Relaxed surfaces of MoReMn6N8 (F-43m)

Miller indices refer to the conventional cell with roughly a = 9.2 Å. A slab's termination, or an adsorbate's site, needn't be the most stable one. Unless it was free, the lattice is the bulk crystal's, which may come from another functional.

A (111) slab (24 Mn, 4 Mo, 32 N and 4 Re atoms), relaxed in r2SCAN with the first 32 atoms held:
64
Lattice="6.4879 0 0 -0.0475 11.2638 0 0 0 23.3372" pbc="T T F"
Mn 1.6 2.876 9.938
Mn 4.82 8.508 9.938
Re 0.048 0.027 9.985
Mn 3.292 0.024 9.983
Mn 4.849 2.812 10.028
Mn 0.024 5.656 9.983
Re 3.268 5.658 9.985
Mn 1.582 8.444 10.028
N 1.563 0.931 10.588
N 5.02 0.899 10.634
N 3.25 3.897 10.598
N 1.752 6.531 10.634
N 4.783 6.563 10.588
N -0.017 9.529 10.598
N 0.006 3.773 10.744
N 3.226 9.405 10.744
Mn 1.734 1.004 12.593
Mo 0.048 3.79 12.636
Mn 3.292 3.793 12.638
Mn 4.954 6.636 12.593
Mn 0.024 9.424 12.638
Mo 3.268 9.422 12.636
Mn 4.983 0.941 12.683
Mn 1.716 6.573 12.683
N 4.998 4.71 13.248
N 1.73 10.342 13.248
N 0.089 2.002 13.257
N 1.585 4.675 13.297
N 3.31 7.634 13.257
N 4.805 10.307 13.297
N 3.333 1.906 13.423
N 0.065 7.538 13.423
N 4.785 2.69 6.807
N 1.517 8.322 6.806
Mo 3.338 1.89 7.635
Mn 6.366 1.888 7.601
Mn 5 4.455 7.594
Mn 1.758 4.728 7.604
Mo 0.07 7.522 7.635
Mn 3.098 7.52 7.601
Mn 1.732 10.087 7.594
Mn 4.978 10.36 7.604
N 3.311 0.013 7.848
N 1.682 2.759 7.806
N 0.043 5.645 7.848
N 4.902 8.39 7.806
N 3.436 5.605 8.087
N 0.169 11.236 8.087
Mn 0.069 1.905 15.295
Re 3.3 1.893 15.313
Mn 4.902 4.741 15.304
Re 0.032 7.525 15.313
Mn 3.289 7.537 15.295
Mn 1.635 10.373 15.304
Mn 1.739 4.762 15.358
Mn 4.959 10.394 15.358
N 0.074 0.168 15.716
N 3.293 5.8 15.717
N 3.313 0.165 15.826
N 1.771 2.749 15.806
N 4.825 2.755 15.784
N 0.045 5.797 15.826
N 1.557 8.387 15.784
N 4.991 8.381 15.805

A (111) slab (24 Mn, 4 Mo, 32 N and 4 Re atoms), relaxed in r2SCAN with the first 32 atoms held:
64
Lattice="6.4879 0 0 -0.0475 11.2638 0 0 0 23.3689" pbc="T T F"
Mn 1.734 1.004 9.946
Mn 4.954 6.636 9.946
Mn 4.983 0.941 10.036
Mo 0.048 3.79 9.989
Mn 3.292 3.793 9.991
Mn 1.716 6.573 10.036
Mn 0.024 9.424 9.991
Mo 3.268 9.422 9.989
N 0.089 2.002 10.609
N 1.585 4.675 10.65
N 4.998 4.71 10.6
N 3.31 7.634 10.609
N 1.73 10.342 10.6
N 4.805 10.307 10.65
N 3.333 1.906 10.775
N 0.065 7.538 10.775
Mn 0.071 1.919 12.639
Re 3.315 1.922 12.64
Mn 4.867 4.771 12.593
Re 0.048 7.554 12.64
Mn 3.292 7.551 12.639
Mn 1.6 10.403 12.593
Mn 1.629 4.707 12.683
Mn 4.849 10.339 12.683
N 4.831 2.827 13.243
N 1.563 8.458 13.243
N 3.298 0.16 13.253
N 1.8 2.794 13.29
N 0.03 5.792 13.253
N 5.02 8.426 13.29
N 0.053 0.036 13.399
N 3.274 5.668 13.399
Mn 4.916 2.789 7.447
Mn 1.642 2.884 7.419
Mn 0.16 5.627 7.365
Mn 1.648 8.421 7.447
Mn 4.862 8.516 7.419
Mn 3.38 11.259 7.365
Re 0.116 0.018 7.741
Re 3.337 5.65 7.741
N 1.733 0.932 7.782
N 4.953 6.564 7.782
N 3.293 3.785 7.879
N 0.025 9.417 7.879
N 4.985 0.942 7.992
N 1.717 6.574 7.992
N 0.023 3.781 8.065
N 3.243 9.413 8.065
Mo 0.079 0.024 15.337
Mo 3.299 5.656 15.337
Mn 3.323 0.037 15.369
Mn 1.678 2.869 15.398
Mn 4.971 2.878 15.37
Mn 0.056 5.669 15.369
Mn 1.703 8.51 15.37
Mn 4.898 8.501 15.398
N 0.145 3.917 15.666
N 3.366 9.549 15.666
N 1.659 0.9 15.78
N 4.983 0.904 15.78
N 3.306 3.887 15.821
N 1.715 6.536 15.78
N 4.879 6.532 15.78
N 0.038 9.519 15.821

A (110) slab (24 Mn, 4 Mo, 32 N and 4 Re atoms), relaxed in r2SCAN with the first 24 atoms held:
64
Lattice="6.4879 0 0 0 9.2077 0 0 0 27.7682" pbc="T T F"
N 4.831 1.087 12.234
N 1.778 5.708 12.232
Re 3.315 0 12.262
N 1.8 1.087 12.291
Mn 0.071 4.607 12.262
Mo 3.315 4.604 12.262
N 4.853 5.708 12.293
Mn 0.071 9.205 12.262
Mn 5.001 2.302 13.832
N 3.357 3.499 13.799
Mn 1.647 6.906 13.827
N 3.298 8.121 13.778
Mn 1.763 2.302 13.942
Mn 4.897 6.906 13.937
N 0.112 3.517 13.99
N 0.053 8.103 13.969
Mo 0.095 0 15.506
Mn 3.339 0.003 15.506
N 1.633 1.104 15.537
N 5.046 1.104 15.475
Re 0.095 4.604 15.506
Mn 3.339 4.601 15.506
N 1.611 5.691 15.478
N 5.068 5.691 15.534
Mn 1.808 7.174 7.532
N 3.37 8.227 7.541
Mn 4.846 7.117 7.577
N 0.07 8.087 7.575
N 1.721 5.618 8.868
N 5.014 5.598 8.867
Mo 0.073 0.042 8.995
Mn 3.318 0.113 8.997
N 4.992 1.036 9.033
Mn 3.352 4.544 9.03
N 1.639 1.046 9.078
Re 0.103 4.907 9.478
Mn 4.901 2.282 10.545
Mn 1.659 6.861 10.513
Mn 1.696 2.246 10.625
N 0.078 3.405 10.627
N 0.085 8.132 10.598
N 3.3 3.506 10.729
Mn 5.027 6.896 10.652
N 3.33 8.139 10.757
N 0.08 3.535 17.011
N 0.11 8.109 17.039
Mn 4.871 2.291 17.116
Mn 1.714 6.85 17.144
N 3.332 8.009 17.14
N 3.326 3.528 17.17
Mn 4.997 6.886 17.224
Mn 1.752 2.257 17.255
Re 3.308 0.303 18.289
N 1.771 5.649 18.69
N 4.907 5.639 18.736
Mn 0.059 9.147 18.738
Mo 3.338 4.645 18.774
Mn 0.093 4.716 18.771
N 1.689 1.014 18.9
N 4.884 0.993 18.9
Mn 5.051 2.511 20.192
Mn 1.604 2.568 20.236
N 3.34 3.483 20.194
N 0.04 3.62 20.224

A (211) slab (36 Mn, 6 Mo, 48 N and 6 Re atoms, net moment 1.7 μB), relaxed in r2SCAN with the first 32 atoms held:
96
Lattice="6.4879 0 0 -0.0951 15.9106 0 0 0 24.9493" pbc="T T F"
N 3.25 0.818 11.046
N 3.262 8.746 11.045
N 0.006 0.652 11.143
Mn 0.024 2.681 11.053
Re 3.268 2.683 11.056
Mn -0.024 10.64 11.058
Mo 3.22 10.638 11.056
N 0.017 8.6 11.169
N 4.783 3.335 11.926
N 1.683 11.302 11.939
N 1.752 3.289 11.958
Mn 1.582 5.295 12.025
Mn 4.82 5.385 11.961
N 4.758 11.253 11.974
Mn 4.888 13.246 12.027
Mn 1.638 13.336 11.964
Mo 0.048 0.038 12.933
Mn 3.292 0.039 12.935
N -0.017 6.128 12.924
Re 0 7.993 12.933
Mn 3.244 7.991 12.93
N -0.006 14.055 12.922
N 3.226 5.962 13.02
N 3.237 13.91 13.047
N 4.998 0.702 13.816
Mn 4.954 2.735 13.841
N 1.515 8.645 13.803
N 4.972 8.599 13.836
Mn 1.552 10.695 13.838
N 1.585 0.652 13.851
Mn 1.716 2.646 13.905
Mn 4.802 10.605 13.902
N 1.651 1.108 6.924
N 1.594 8.979 7.078
Mn -0.03 7.863 7.22
N 2.835 14.24 7.335
Mn 0.01 15.9 7.348
N 3.066 6.327 7.383
Mo 3.087 0.052 7.548
N 6.451 5.974 7.593
Re 3.108 8.038 7.565
N 6.306 13.959 7.625
N 4.814 8.729 7.988
N 4.857 0.659 8.054
Mn 1.649 2.498 8.296
Mn 4.957 2.533 8.448
Mn 1.566 10.476 8.358
Mn 4.751 10.654 8.393
N 0.069 3.4 9.122
Mn 3.229 5.39 9.124
N -0.032 11.4 9.098
Mn 3.136 13.394 9.058
Mo -0.007 5.334 9.206
Re 6.38 13.289 9.212
N 3.27 3.294 9.296
N 3.127 11.339 9.27
Mn 1.618 0.101 9.998
Mn 4.896 8.054 9.986
Mn 4.867 0.002 10.053
N 1.563 5.958 10.13
N 4.908 6.019 10.088
Mn 1.719 7.929 10.089
N 4.833 13.878 10.101
N 1.413 13.968 10.065
N 3.33 3.483 14.803
Mn 0.006 5.355 14.839
Mo 3.265 5.369 14.842
N 3.145 11.465 14.786
Mn -0.025 13.284 14.815
N 0.064 3.321 14.9
N -0.033 11.279 14.855
Re 3.205 13.321 14.858
N 1.703 6.124 15.644
N 4.764 14.117 15.574
Mn 4.81 0.202 15.73
N 4.796 6.079 15.72
Mn 1.701 8.135 15.741
N 1.689 14.015 15.7
Mn 1.721 0.117 15.806
Mn 4.834 8.07 15.799
N 3.259 8.846 16.469
N 0.013 0.82 16.592
N 3.284 0.864 16.556
N 0.019 8.714 16.591
Re 0.012 2.616 16.684
Mn 3.284 2.705 16.706
Mo -0.001 10.542 16.691
Mn 3.231 10.68 16.697
Mn 4.874 12.999 17.107
Mn 1.591 5.059 17.198
Mn 4.888 5.04 17.32
Mn 1.598 12.987 17.322
N 1.534 3.199 17.514
N 4.937 11.177 17.515
N 4.987 3.158 17.563
N 1.543 11.131 17.551
